Relaxed surfaces of Sr3CuAg2 (Cmcm)

Miller indices refer to the conventional cell with roughly a = 4.4 Å, b = 11.8 Å, c = 13.7 Å. A slab's termination, or an adsorbate's site, needn't be the most stable one. Unless it was free, the lattice is the bulk crystal's, which may come from another functional.

A (113) slab (16 Ag, 8 Cu and 24 Sr atoms), relaxed in r2SCAN+rVV10:
48
Lattice="6.2534 0 0 -1.5156 18.6102 0 0 0 25.8527" pbc="T T F"
Ag -0.019 2.658 7.937
Sr 3.069 11.747 7.921
Sr 4.708 17.941 7.921
Sr 1.493 5.631 7.989
Ag 3.065 15.131 7.954
Cu 1.516 8.911 8.062
Sr 3.11 1.848 8.642
Sr 4.67 8.103 8.631
Sr 0.001 14.316 8.727
Ag 4.705 4.812 8.918
Ag 0.034 10.934 8.85
Cu 1.691 17.153 8.948
Ag 3.105 18.492 10.743
Cu -0.157 6.15 10.75
Ag 1.518 12.36 10.828
Sr 1.525 8.978 11.045
Sr -0.064 2.853 11.09
Sr 3.123 15.212 11.068
Sr 3.112 5.306 11.7
Sr 4.737 11.536 11.742
Sr 0.056 17.667 11.674
Ag 4.76 8.153 11.9
Ag 3.177 2.024 11.972
Cu 0.169 14.37 11.97
Cu 4.505 3.377 13.883
Ag 1.497 15.723 13.88
Ag -0.085 9.594 13.952
Sr -0.063 6.211 14.111
Sr 4.618 0.08 14.179
Sr 1.562 12.441 14.153
Sr 1.551 2.535 14.785
Sr 3.149 8.769 14.808
Sr 4.738 14.894 14.762
Ag 3.156 5.387 15.025
Cu 4.831 11.597 15.103
Ag 0.054 17.865 15.109
Cu 2.984 0.594 16.905
Ag -0.031 12.935 16.935
Ag 4.64 6.813 17.002
Sr 4.673 3.431 17.126
Sr 0.004 9.644 17.222
Sr 1.564 15.899 17.211
Cu 3.158 8.836 17.791
Ag 1.609 2.615 17.899
Sr 1.605 6 17.932
Sr 3.181 12.116 17.864
Ag 4.693 15.089 17.916
Sr 4.704 18.416 17.932

A (010) slab (8 Ag, 4 Cu and 12 Sr atoms), relaxed in r2SCAN+rVV10:
24
Lattice="4.4442 0 0 0 13.8211 0 0 0 24.5883" pbc="T T F"
Sr 0 3.455 7.651
Sr 0 8.159 7.713
Sr 0 12.573 7.713
Ag 2.222 1.189 8.61
Ag 2.222 5.721 8.61
Cu 2.222 10.366 8.789
Cu 2.222 3.455 9.97
Ag 2.222 8.107 10.123
Ag 2.222 12.625 10.123
Sr 0 1.198 10.972
Sr 0 5.713 10.972
Sr 0 10.366 11.055
Sr 2.222 3.455 13.533
Sr 2.222 8.108 13.616
Sr 2.222 12.623 13.616
Ag 0 1.196 14.465
Ag 0 5.714 14.465
Cu 0 10.366 14.618
Cu 0 3.455 15.799
Ag 0 8.1 15.979
Ag 0 12.632 15.979
Sr 2.222 1.248 16.875
Sr 2.222 5.663 16.875
Sr 2.222 10.366 16.937

A (001) slab (4 Ag, 2 Cu and 6 Sr atoms), relaxed in r2SCAN+rVV10:
12
Lattice="4.4442 0 0 2.2221 5.8453 0 0 0 26.8203" pbc="T T F"
Sr 2.222 4.273 7.668
Ag 2.222 0.845 7.833
Cu 4.444 5.109 9.909
Sr 4.444 1.681 9.968
Ag 2.222 0.755 12.202
Sr 2.222 4.215 12.193
Sr 4.444 1.63 14.627
Ag 4.444 5.09 14.618
Cu 2.222 0.736 16.912
Sr 2.222 4.164 16.852
Ag 4.444 5 18.987
Sr 4.444 1.572 19.153

A (114) slab (16 Ag, 8 Cu and 24 Sr atoms), relaxed in r2SCAN+rVV10:
48
Lattice="6.2534 0 0 0.0636 21.6134 0 0 0 26.4832" pbc="T T F"
Ag 0.091 20.603 7.911
Sr 1.624 1.681 8.291
Sr 3.28 19.517 8.508
Ag 1.619 4.994 8.744
Cu 4.795 0.75 9.169
Sr 3.106 7.952 9.188
Sr 4.743 4.091 9.316
Cu 3.131 11.174 9.793
Ag 0.084 7.004 9.984
Sr 4.645 14.036 9.975
Sr 6.279 10.305 10.224
Ag 4.645 17.344 10.532
Ag 1.64 13.076 10.804
Sr 6.302 20.184 10.995
Ag 6.218 1.861 11.133
Sr 1.583 16.448 11.203
Cu 3.282 19.217 11.733
Sr 3.167 0.907 11.932
Sr 1.559 4.757 11.89
Cu 1.447 8.073 12.012
Ag 4.791 3.811 12.654
Sr 4.726 7.102 12.784
Sr 3.116 10.823 12.768
Ag 3.083 14.201 12.992
Ag 0.076 9.863 13.492
Sr 0.042 13.241 13.715
Sr 4.686 16.962 13.699
Ag 4.621 20.253 13.829
Cu 1.711 15.991 14.471
Sr 6.181 1.544 14.551
Sr 1.599 19.307 14.593
Cu 6.129 4.846 14.75
Sr 1.576 7.616 15.28
Ag 3.13 0.59 15.35
Sr 3.11 3.88 15.488
Ag 1.518 10.987 15.679
Ag 4.767 6.72 15.951
Sr 3.133 13.759 16.26
Sr 4.767 10.028 16.509
Ag 3.075 17.06 16.499
Cu 6.281 12.89 16.69
Sr 4.669 19.973 17.168
Cu 4.553 1.7 17.314
Sr 0.052 16.111 17.295
Ag 1.539 19.07 17.739
Sr 6.132 4.547 17.975
Sr 1.471 0.769 18.192
Ag 3.067 3.461 18.572

A (153) slab (24 Ag, 12 Cu and 36 Sr atoms), relaxed in r2SCAN+rVV10:
72
Lattice="12.5544 0 0 -0.7549 15.1511 0 0 0 26.5929" pbc="T T F"
Sr 0.558 0.84 7.799
Sr 4.553 5.962 7.773
Sr 8.449 11.129 7.896
Ag 3.051 3.033 8.497
Ag 6.959 8.031 8.502
Cu 10.924 13.055 8.703
Ag 3.683 0.337 8.846
Ag 11.495 10.521 8.897
Cu 7.506 5.521 8.954
Sr 6.107 2.638 9.371
Sr 9.994 7.608 9.373
Sr 1.403 12.636 9.375
Sr 0.738 4.967 9.598
Sr 4.692 10.083 9.691
Sr 8.59 14.986 9.653
Ag 11.775 2.154 10.44
Ag 3.153 7.125 10.392
Cu 3.786 4.567 10.521
Cu 7.172 12.157 10.584
Ag 7.765 9.615 10.697
Ag 11.693 14.589 10.658
Sr 2.264 1.714 11.315
Sr 6.171 6.703 11.339
Sr 9.348 4.109 11.369
Sr 10.142 11.762 11.426
Sr 4.702 14.117 11.371
Sr 0.742 9.18 11.457
Ag 11.708 6.303 12.144
Ag 7.775 1.341 12.193
Cu 3.146 11.37 12.253
Cu -0.152 3.749 12.442
Ag 3.808 8.815 12.564
Ag 7.747 13.769 12.58
Sr 2.243 5.851 13.19
Sr 10.853 0.898 13.262
Sr 5.431 3.272 13.292
Sr 6.21 10.922 13.301
Sr 0.788 13.297 13.331
Sr 9.398 8.343 13.403
Ag 3.894 0.425 14.013
Ag 7.833 5.379 14.029
Cu 11.793 10.446 14.151
Cu 8.495 2.825 14.34
Ag -0.067 7.891 14.449
Ag 3.866 12.854 14.4
Sr 10.899 5.014 15.136
Sr 6.939 0.077 15.222
Sr 1.499 2.432 15.167
Sr 2.293 10.085 15.224
Sr 5.47 7.492 15.254
Sr 9.377 12.481 15.278
Ag 3.876 4.58 15.896
Ag 11.747 14.756 15.934
Cu 4.469 2.037 16.009
Cu 7.855 9.627 16.072
Ag 8.488 7.069 16.201
Ag -0.134 12.041 16.153
Sr 6.949 4.111 16.901
Sr 2.296 14.359 16.94
Sr 10.903 9.227 16.995
Sr 10.238 1.558 17.218
Sr 1.647 6.586 17.22
Sr 5.534 11.556 17.222
Cu 4.135 8.673 17.639
Ag 0.146 3.673 17.696
Ag 7.958 13.858 17.747
Cu 0.717 1.139 17.889
Ag 4.682 6.163 18.091
Ag 8.59 11.162 18.096
Sr 3.192 3.065 18.697
Sr 7.088 8.232 18.82
Sr 11.083 13.354 18.794

A (041) slab (16 Ag, 8 Cu and 24 Sr atoms), relaxed in r2SCAN+rVV10:
48
Lattice="4.4442 0 0 2.2221 28.2534 0 0 0 28.6786" pbc="T T F"
Sr 2.222 19.884 7.647
Ag 4.444 22.215 7.977
Sr 2.222 15.449 8.671
Ag 4.444 18.004 9.066
Sr 2.222 11.186 9.582
Cu 4.444 20.541 9.933
Cu 4.444 13.554 10.188
Sr 2.222 22.967 10.218
Sr 2.222 6.599 10.533
Ag 4.444 9.016 10.976
Ag 4.444 16.032 11.037
Sr 2.222 18.576 11.363
Sr 2.222 2.054 11.672
Ag 4.444 4.611 11.987
Ag 4.444 11.657 11.974
Sr 2.222 14.052 12.413
Sr 4.444 26.085 12.526
Cu 4.444 7.119 12.805
Cu 4.444 0.129 13.24
Sr 4.444 21.426 13.232
Sr 2.222 9.534 13.293
Ag 2.222 23.839 13.661
Ag 4.444 2.62 14.004
Sr 2.222 5.155 14.27
Sr 4.444 16.832 14.408
Ag 2.222 19.367 14.675
Ag 2.222 26.402 15.018
Sr 2.222 0.561 15.446
Sr 4.444 12.453 15.386
Cu 2.222 21.858 15.438
Cu 2.222 14.868 15.874
Sr 4.444 24.155 16.153
Sr 4.444 7.935 16.265
Ag 2.222 10.33 16.705
Ag 2.222 17.376 16.692
Sr 4.444 19.933 17.007
Sr 4.444 3.411 17.315
Ag 2.222 5.955 17.642
Ag 2.222 12.971 17.702
Sr 4.444 15.388 18.145
Cu 2.222 8.434 18.49
Sr 2.222 27.274 18.461
Cu 2.222 1.447 18.746
Sr 4.444 10.801 19.096
Ag 2.222 3.983 19.613
Sr 4.444 6.538 20.007
Ag 4.444 28.025 20.702
Sr 4.444 2.104 21.032

A (114) slab (16 Ag, 8 Cu and 24 Sr atoms), relaxed in r2SCAN+rVV10:
48
Lattice="6.2534 0 0 0.0636 21.6134 0 0 0 26.0931" pbc="T T F"
Sr 1.557 4.818 7.773
Cu 1.568 8.022 8.249
Sr 3.11 10.842 8.532
Ag 4.708 4.006 8.553
Sr 4.724 7.172 8.695
Ag 3.101 14.144 9.079
Ag 0.083 9.908 9.331
Sr 4.715 16.92 9.383
Sr 6.289 13.249 9.72
Ag 4.709 20.172 9.891
Sr 6.114 1.537 10.207
Cu 1.719 16.011 10.304
Cu 6.16 4.843 10.523
Sr 1.59 19.299 10.47
Ag 3.119 0.578 11.109
Sr 1.558 7.634 11.21
Sr 3.095 3.883 11.344
Ag 1.546 11.023 11.495
Ag 4.781 6.669 11.924
Sr 3.161 13.79 12.193
Sr 4.759 10.07 12.277
Ag 3.112 17.084 12.278
Cu 0.168 12.828 12.964
Sr 0.069 16.123 13.046
Sr 4.669 19.973 13.048
Cu 4.506 1.655 13.129
Sr 6.169 4.413 13.816
Ag 1.626 19.012 13.815
Sr 1.513 0.692 13.9
Ag 6.146 7.814 14.169
Ag 3.128 3.459 14.598
Sr 1.579 10.599 14.749
Sr 3.116 6.848 14.883
Ag 1.555 13.904 14.984
Cu 4.768 9.64 15.57
Sr 3.148 16.797 15.624
Cu 3.019 20.085 15.789
Sr 4.813 12.946 15.887
Ag 6.282 15.924 16.202
Sr 4.638 1.233 16.373
Sr 6.276 19.176 16.71
Ag 4.591 4.574 16.763
Ag 1.574 0.338 17.014
Sr 6.204 7.31 17.398
Ag 6.219 10.476 17.54
Sr 1.564 3.64 17.562
Cu 3.106 6.46 17.844
Sr 3.118 9.664 18.32

A (133) slab (20 Ag, 10 Cu and 30 Sr atoms), relaxed in r2SCAN+rVV10:
60
Lattice="8.8661 0 0 1.1587 16.3795 0 0 0 26.1743" pbc="T T F"
Sr 6.572 0.723 7.749
Sr 1.111 6.276 7.724
Sr 4.469 11.832 7.814
Ag 0.976 0.559 8.186
Ag 7.648 11.535 8.233
Cu 4.218 6.111 8.329
Ag 3.36 8.57 8.341
Ag 8.883 3.17 8.365
Cu 6.81 13.981 8.543
Sr 3.185 3.066 8.64
Sr 6.507 8.441 8.612
Sr 1.033 13.888 8.632
Sr 6.592 4.679 10.079
Sr 4.455 15.525 10.092
Sr 1.107 10.15 10.161
Cu 0.969 4.567 10.406
Ag 4.372 10.031 10.534
Ag 7.737 15.397 10.52
Ag 5.498 1.662 10.715
Ag 8.832 7.044 10.659
Cu 3.377 12.509 10.749
Sr 8.775 1.453 11.056
Sr 3.232 6.835 11.057
Sr 6.628 12.3 11.115
Sr 3.282 3.123 12.67
Sr 6.636 8.61 12.749
Sr 1.122 13.985 12.669
Cu 6.462 2.975 12.855
Ag 4.342 13.817 12.914
Ag 0.987 8.448 12.975
Ag 5.561 5.442 13.199
Ag 2.207 0.074 13.261
Cu 8.952 10.915 13.319
Sr 8.779 5.28 13.426
Sr 3.267 10.767 13.505
Sr 6.585 16.285 13.505
Sr 8.787 1.59 15.059
Sr 3.316 7.056 15.117
Sr 6.64 12.437 15.118
Cu 3.171 1.381 15.425
Ag 6.583 6.846 15.515
Ag 1.05 12.228 15.459
Ag 2.176 3.86 15.641
Ag 8.836 14.873 15.654
Cu 5.58 9.323 15.769
Sr 5.442 3.741 16.013
Sr 8.823 9.211 16.096
Sr 3.252 14.745 16.082
Sr 5.516 0.003 17.542
Sr 3.364 10.824 17.534
Sr 8.907 5.449 17.563
Cu 9.763 16.289 17.632
Ag 3.188 5.32 17.833
Cu 2.331 7.779 17.845
Ag 6.532 10.721 17.809
Ag 7.767 2.355 17.941
Ag 5.573 13.331 17.988
Sr 2.08 2.058 18.361
Sr 8.843 13.167 18.425
Sr 5.438 7.614 18.451

A (130) slab (16 Ag, 8 Cu and 24 Sr atoms), relaxed in r2SCAN+rVV10:
48
Lattice="8.8661 0 0 0 13.8211 0 0 0 25.3595" pbc="T T F"
Ag 3.22 8.14 7.913
Ag 3.22 12.592 7.913
Sr 6.332 3.455 7.97
Sr 6.345 8.108 8.038
Sr 6.345 12.624 8.038
Cu 3.281 3.455 8.149
Sr 1.041 1.224 8.489
Sr 1.041 5.687 8.489
Sr 1.012 10.366 8.471
Ag 4.276 1.176 8.946
Ag 4.276 5.735 8.946
Cu 4.226 10.366 8.935
Cu 0.015 3.455 10.644
Ag 8.796 8.105 10.559
Ag 8.796 12.626 10.559
Sr 3.191 8.11 11.021
Sr 3.191 12.621 11.021
Sr 3.237 3.455 11.085
Sr 6.63 1.211 11.438
Sr 6.63 5.699 11.438
Sr 6.596 10.366 11.416
Cu 0.92 10.366 11.69
Ag 0.989 1.197 11.772
Ag 0.989 5.713 11.772
Ag 5.559 8.108 13.588
Ag 5.559 12.624 13.588
Cu 5.629 3.455 13.669
Sr 8.819 3.455 13.944
Sr 8.785 8.122 13.921
Sr 8.785 12.61 13.921
Sr 3.357 1.2 14.339
Sr 3.357 5.711 14.339
Sr 3.312 10.366 14.275
Cu 6.533 10.366 14.716
Ag 6.618 1.195 14.8
Ag 6.618 5.716 14.8
Cu 2.323 3.455 16.425
Ag 2.272 8.086 16.414
Ag 2.272 12.645 16.414
Sr 5.536 3.455 16.888
Sr 5.508 8.134 16.871
Sr 5.508 12.598 16.871
Cu 3.268 10.366 17.21
Sr 0.204 1.197 17.321
Sr 0.204 5.713 17.321
Ag 3.329 1.23 17.446
Ag 3.329 5.681 17.446
Sr 0.216 10.366 17.39

A (031) slab (24 Ag, 12 Cu and 36 Sr atoms), relaxed in r2SCAN+rVV10:
72
Lattice="4.4442 0 0 0 43.0798 0 0 0 29.8694" pbc="T T F"
Sr 0 35.53 7.741
Ag 2.222 37.874 7.942
Sr 0 31.184 9.014
Ag 2.222 33.747 9.27
Sr 2.222 7.21 9.539
Ag 0 9.568 9.625
Cu 2.222 36.319 9.995
Sr 0 38.733 10.148
Sr 0 27.002 10.166
Cu 2.222 29.389 10.639
Sr 2.222 2.923 11.044
Ag 0 5.483 11.155
Sr 0 22.498 11.359
Ag 2.222 31.905 11.357
Sr 0 34.451 11.54
Cu 0 8.096 11.742
Ag 2.222 24.927 11.675
Sr 2.222 10.545 11.786
Sr 2.222 41.922 12.249
Ag 2.222 27.612 12.538
Sr 0 18.046 12.74
Cu 0 1.162 12.78
Sr 0 30.019 12.842
Ag 2.222 20.605 12.919
Ag 0 3.706 13.324
Sr 2.222 37.39 13.266
Sr 2.222 6.279 13.358
Ag 0 39.801 13.547
Cu 2.222 23.147 13.611
Sr 0 13.881 13.849
Sr 0 25.575 13.968
Cu 2.222 16.22 14.408
Sr 2.222 32.902 14.692
Ag 0 42.446 14.731
Ag 0 35.437 14.819
Sr 2.222 1.798 14.947
Sr 0 9.305 14.922
Ag 2.222 11.737 15.138
Ag 2.222 18.746 15.05
Sr 0 21.281 15.177
Cu 0 37.963 15.462
Sr 2.222 28.608 15.902
Sr 2.222 40.303 16.021
Ag 2.222 14.382 16.322
Cu 0 31.036 16.258
Sr 0 4.824 16.511
Ag 2.222 7.398 16.545
Sr 0 16.793 16.603
Sr 2.222 24.164 17.028
Ag 0 33.578 16.951
Cu 2.222 9.941 17.089
Sr 2.222 36.138 17.129
Ag 0 26.571 17.331
Sr 0 12.261 17.62
Sr 0 0.558 18.083
Cu 2.222 3.008 18.128
Ag 0 29.256 18.194
Sr 2.222 19.732 18.33
Ag 0 22.278 18.512
Sr 2.222 31.685 18.51
Ag 2.222 5.621 18.715
Sr 0 8.181 18.826
Cu 0 24.794 19.231
Sr 2.222 15.451 19.721
Sr 2.222 27.182 19.704
Cu 0 17.865 19.874
Ag 2.222 1.536 20.245
Sr 0 3.893 20.33
Ag 0 20.436 20.599
Sr 2.222 22.999 20.856
Ag 0 16.31 21.928
Sr 2.222 18.653 22.128

A (021) slab (8 Ag, 4 Cu and 12 Sr atoms), relaxed in r2SCAN+rVV10:
24
Lattice="4.4442 0 0 2.2221 15.0063 0 0 0 26.6645" pbc="T T F"
Ag 2.222 9.103 7.606
Sr 4.444 6.746 7.769
Ag 2.222 5.213 9.569
Sr 4.444 2.666 9.731
Sr 4.444 10.291 9.656
Cu 2.222 7.867 9.869
Sr 2.222 13.759 11.361
Cu 2.222 1.115 11.64
Sr 4.444 6.24 11.679
Ag 2.222 3.695 11.924
Sr 2.222 9.398 12.926
Ag 4.444 11.819 12.887
Sr 4.444 1.986 13.739
Ag 4.444 14.572 13.777
Ag 4.444 7.689 14.74
Sr 2.222 5.144 14.985
Cu 4.444 10.27 15.025
Sr 2.222 12.632 15.304
Cu 4.444 3.517 16.795
Sr 2.222 8.718 16.933
Sr 2.222 1.094 17.009
Ag 4.444 6.171 17.095
Sr 2.222 4.638 18.895
Ag 4.444 2.282 19.058

A (043) slab (20 Ag, 10 Cu and 30 Sr atoms), relaxed in r2SCAN+rVV10:
60
Lattice="4.4442 0 0 2.2221 32.7352 0 0 0 30.2348" pbc="T T F"
Ag 2.222 28.224 7.751
Sr 4.444 25.917 8.275
Sr 4.445 4.503 8.466
Sr 4.445 29.708 9.594
Ag 4.444 13.313 10.083
Cu 2.222 27.361 10.181
Cu 2.222 3.177 10.345
Ag 2.222 24.694 10.293
Ag 2.223 5.753 10.443
Sr 4.444 0.736 10.474
Sr 2.222 11.007 10.616
Sr 4.444 22.206 10.854
Sr 2.222 14.858 11.909
Sr 4.444 26.052 12.21
Sr 4.444 4.265 12.339
Ag 4.444 31.765 12.427
Cu 4.445 12.572 12.539
Ag 2.222 1.882 12.654
Ag 4.444 9.956 12.736
Ag 2.222 23.564 12.853
Cu 2.222 20.969 12.984
Sr 2.222 29.394 12.974
Sr 4.444 18.588 13.073
Sr 2.222 7.504 13.197
Sr 4.444 0.296 14.556
Sr 2.222 11.269 14.613
Ag 2.222 16.934 14.896
Sr 4.444 22.155 14.925
Cu 4.444 30.648 14.947
Ag 4.444 27.991 14.979
Cu 4.444 6.072 15.287
Ag 4.444 8.73 15.256
Sr 4.444 14.565 15.31
Ag 2.222 19.786 15.339
Sr 2.222 25.452 15.622
Sr 2.222 3.69 15.679
Sr 2.222 29.217 17.038
Sr 4.444 18.132 17.162
Sr 2.222 7.326 17.261
Cu 2.222 15.751 17.251
Ag 2.222 13.157 17.382
Ag 4.445 26.765 17.498
Ag 4.444 2.104 17.581
Cu 4.444 24.149 17.695
Ag 4.444 4.956 17.808
Sr 4.444 32.455 17.896
Sr 4.444 10.668 18.025
Sr 2.222 21.863 18.326
Sr 4.444 14.514 19.381
Sr 2.222 25.714 19.619
Sr 2.222 3.249 19.761
Ag 2.222 30.967 19.792
Cu 4.444 0.808 19.89
Ag 2.222 12.026 19.942
Cu 2.222 9.36 20.053
Ag 4.444 23.408 20.152
Sr 4.444 7.013 20.64
Sr 4.444 32.218 21.768
Sr 4.444 10.803 21.96
Ag 2.222 8.497 22.484

A (100) slab (20 Ag, 10 Cu and 30 Sr atoms), relaxed in r2SCAN+rVV10:
60
Lattice="11.6905 0 0 0 13.8211 0 0 0 24.2885" pbc="T T F"
Sr 1.876 3.455 7.702
Sr 9.814 10.366 7.702
Ag 6.548 1.224 7.841
Sr 9.925 1.207 7.759
Ag 6.548 5.686 7.841
Sr 9.925 5.703 7.759
Sr 1.765 8.118 7.759
Ag 5.142 8.135 7.841
Sr 1.765 12.614 7.759
Ag 5.142 12.597 7.841
Cu 5.168 3.455 8.016
Cu 6.523 10.366 8.016
Ag 0.776 1.209 9.78
Cu 11.039 3.455 9.751
Ag 0.776 5.702 9.78
Ag 10.914 8.119 9.78
Cu 0.652 10.366 9.751
Ag 10.914 12.612 9.78
Sr 4.217 1.181 9.993
Sr 7.503 3.455 9.988
Sr 4.217 5.73 9.993
Sr 7.474 8.091 9.993
Sr 4.188 10.366 9.988
Sr 7.474 12.64 9.993
Ag 6.646 1.201 12.144
Sr 10.113 1.2 12.144
Sr 1.636 3.455 12.144
Cu 5.148 3.455 12.144
Ag 6.646 5.709 12.144
Sr 10.113 5.71 12.144
Sr 1.577 8.111 12.144
Ag 5.045 8.112 12.144
Cu 6.542 10.366 12.144
Sr 10.055 10.366 12.144
Sr 1.577 12.621 12.144
Ag 5.045 12.62 12.144
Sr 4.217 1.181 14.295
Sr 7.503 3.455 14.3
Sr 4.217 5.73 14.295
Sr 7.474 8.091 14.295
Sr 4.188 10.366 14.3
Sr 7.474 12.64 14.295
Ag 0.776 1.209 14.509
Cu 11.039 3.455 14.537
Ag 0.776 5.702 14.509
Ag 10.914 8.119 14.509
Cu 0.652 10.366 14.537
Ag 10.914 12.612 14.509
Cu 5.168 3.455 16.272
Cu 6.523 10.366 16.272
Ag 6.548 1.224 16.447
Ag 6.548 5.686 16.447
Ag 5.142 8.135 16.447
Ag 5.142 12.597 16.447
Sr 9.925 1.207 16.529
Sr 9.925 5.703 16.529
Sr 1.765 8.118 16.529
Sr 1.765 12.614 16.529
Sr 1.876 3.455 16.586
Sr 9.814 10.366 16.586

A (115) slab (20 Ag, 10 Cu and 30 Sr atoms), relaxed in r2SCAN+rVV10:
60
Lattice="6.2534 0 0 1.6429 24.949 0 0 0 29.2043" pbc="T T F"
Ag 1.698 23.695 7.934
Sr 4.882 22.605 8.413
Sr 1.633 1.391 8.594
Cu 4.825 0.354 9.376
Ag 1.63 4.609 9.416
Sr 4.754 3.647 9.897
Ag 6.335 20.247 10.119
Sr 3.119 7.49 10.17
Sr 3.275 19.095 10.624
Ag 6.346 6.465 10.865
Sr 1.673 22.904 10.947
Cu 3.137 10.621 11.093
Sr 6.283 9.714 11.434
Ag 6.241 1.231 11.45
Cu 4.851 21.854 11.55
Sr 4.642 13.448 11.552
Sr 3.194 0.19 12.122
Ag 1.636 12.408 12.281
Ag 4.628 16.692 12.428
Sr 1.572 4.026 12.521
Cu 1.458 7.307 12.993
Sr 1.572 15.721 13.01
Ag 4.802 3.003 13.177
Sr 6.281 19.453 13.192
Sr 4.737 6.255 13.664
Ag 6.221 22.689 13.747
Cu 3.264 18.428 13.821
Sr 3.119 9.961 14.014
Sr 3.196 21.668 14.412
Ag 6.334 8.93 14.638
Ag 3.078 13.3 14.566
Sr 6.216 0.562 14.792
Sr 6.292 12.269 15.19
Cu 6.148 3.802 15.383
Sr 4.675 15.975 15.541
Ag 4.834 24.49 15.457
Sr 3.131 2.777 16.012
Ag 4.61 19.227 16.027
Sr 1.587 6.51 16.195
Cu 1.7 14.923 16.212
Sr 1.586 18.204 16.684
Ag 4.783 5.538 16.776
Ag 1.523 9.822 16.923
Sr 6.218 22.04 17.082
Cu 4.56 0.376 17.655
Sr 4.77 8.782 17.652
Sr 3.129 12.516 17.77
Ag 3.17 20.999 17.754
Cu 6.275 11.609 18.111
Ag 3.066 15.765 18.339
Sr 3.129 24.275 18.257
Sr 6.137 3.135 18.581
Sr 6.293 14.74 19.034
Ag 3.076 1.983 19.085
Sr 4.658 18.583 19.307
Ag 1.528 17.621 19.789
Cu 4.587 21.876 19.828
Sr 1.525 20.839 20.61
Sr 6.173 24.574 20.792
Ag 3.103 23.484 21.27

A (110) slab (12 Ag, 6 Cu and 18 Sr atoms), relaxed in r2SCAN+rVV10:
36
Lattice="6.2534 0 0 0 13.8211 0 0 0 26.7075" pbc="T T F"
Sr 1.547 3.455 7.782
Sr 1.457 8.14 7.813
Sr 1.457 12.592 7.813
Ag 4.706 8.156 9.006
Ag 4.706 12.576 9.006
Cu 4.827 3.455 9.108
Ag 6.186 1.187 9.398
Ag 6.186 5.723 9.398
Cu 6.151 10.366 9.471
Sr 3.158 1.189 10.677
Sr 3.158 5.721 10.677
Sr 3.112 10.366 10.712
Sr 6.245 3.455 11.836
Sr 6.195 8.108 11.848
Sr 6.195 12.623 11.848
Cu 3.263 3.455 13.096
Ag 3.17 8.114 13.096
Ag 3.17 12.617 13.096
Ag 4.599 1.204 13.612
Ag 4.599 5.707 13.612
Cu 4.506 10.366 13.612
Sr 1.574 1.198 14.86
Sr 1.574 5.713 14.86
Sr 1.524 10.366 14.872
Sr 4.657 3.455 15.995
Sr 4.611 8.1 16.03
Sr 4.611 12.632 16.03
Cu 1.618 3.455 17.237
Ag 1.583 8.098 17.309
Ag 1.583 12.634 17.309
Cu 2.942 10.366 17.6
Ag 3.063 1.246 17.701
Ag 3.063 5.665 17.701
Sr 0.058 1.229 18.894
Sr 0.058 5.681 18.894
Sr 6.222 10.366 18.926
